Relaxed surfaces of PbRh4O8 (R-3m)

Miller indices refer to the conventional cell with roughly a = 6.2 Å, c = 16.6 Å. A slab's termination, or an adsorbate's site, needn't be the most stable one. Unless it was free, the lattice is the bulk crystal's, which may come from another functional.

A (0001) slab (32 O, 4 Pb and 16 Rh atoms), relaxed in r2SCAN:
52
Lattice="6.1233 0 0 0 10.6059 0 0 0 25.935" pbc="T T F"
Pb 0 0.011 7.508
O 1.473 0.869 9.039
O 4.65 0.869 9.039
O 0 8.908 9.027
O 0 3.528 9.132
O 3.062 3.526 9.139
O 1.509 6.196 9.132
O 4.614 6.196 9.132
O 3.062 8.869 9.121
Rh 1.536 4.429 10.045
Rh 4.588 4.429 10.045
Rh 3.062 7.072 10.024
Rh 0 1.807 10.126
Rh 3.062 1.788 10.089
Rh 0 7.068 10.081
Rh 1.549 9.722 10.115
Rh 4.574 9.722 10.115
O 0 0.004 10.972
O 3.062 5.32 10.965
O 1.552 2.665 11.086
O 4.571 2.665 11.086
O 0 5.32 11.065
O 1.558 7.964 11.089
O 4.565 7.964 11.089
O 3.062 10.594 11.117
Pb 3.062 8.764 12.943
Pb 0 3.61 12.992
O 0 1.779 14.818
O 1.503 4.41 14.846
O 4.62 4.41 14.846
O 1.51 9.708 14.849
O 4.614 9.708 14.849
O 3.062 7.054 14.87
O 3.062 1.763 14.963
O 0 7.053 14.97
Rh 1.512 2.651 15.82
Rh 4.611 2.651 15.82
Rh 0 10.586 15.846
Rh 3.062 10.567 15.809
Rh 0 5.302 15.911
Rh 3.062 5.306 15.854
Rh 1.526 7.945 15.89
Rh 4.597 7.945 15.89
O 0 3.504 16.814
O 1.552 6.178 16.803
O 4.571 6.178 16.803
O 0 8.848 16.796
O 3.062 8.845 16.803
O 1.588 0.899 16.896
O 4.535 0.899 16.896
O 3.062 3.466 16.908
Pb 3.062 1.757 18.427

A (0001) slab (16 O, 2 Pb and 8 Rh atoms), relaxed in r2SCAN with the first 9 atoms held:
26
Lattice="6.1233 0 0 -3.0617 5.3029 0 0 0 24.0567" pbc="T T F"
Pb 0 0 11.089
O 1.524 0.88 12.968
O 4.599 0.88 12.968
O 3.062 3.543 12.968
O 0 3.535 13.059
Rh 0 1.768 13.968
Rh 3.062 1.768 13.968
Rh -1.531 4.419 13.968
Rh 1.531 4.419 13.968
O 0 0 7.327
O -1.51 2.663 7.325
O 1.51 2.663 7.325
O 0 5.279 7.325
Rh 1.537 0.887 8.214
Rh 4.587 0.887 8.214
Rh 3.062 3.529 8.214
Rh 0 3.535 8.274
O 3.062 1.768 9.166
O 0 1.734 9.252
O -1.56 4.436 9.252
O 1.56 4.436 9.252
O 0 0 14.928
O -1.476 2.683 15.07
O 1.476 2.683 15.07
O 0 5.239 15.07
Pb 0 3.535 16.56
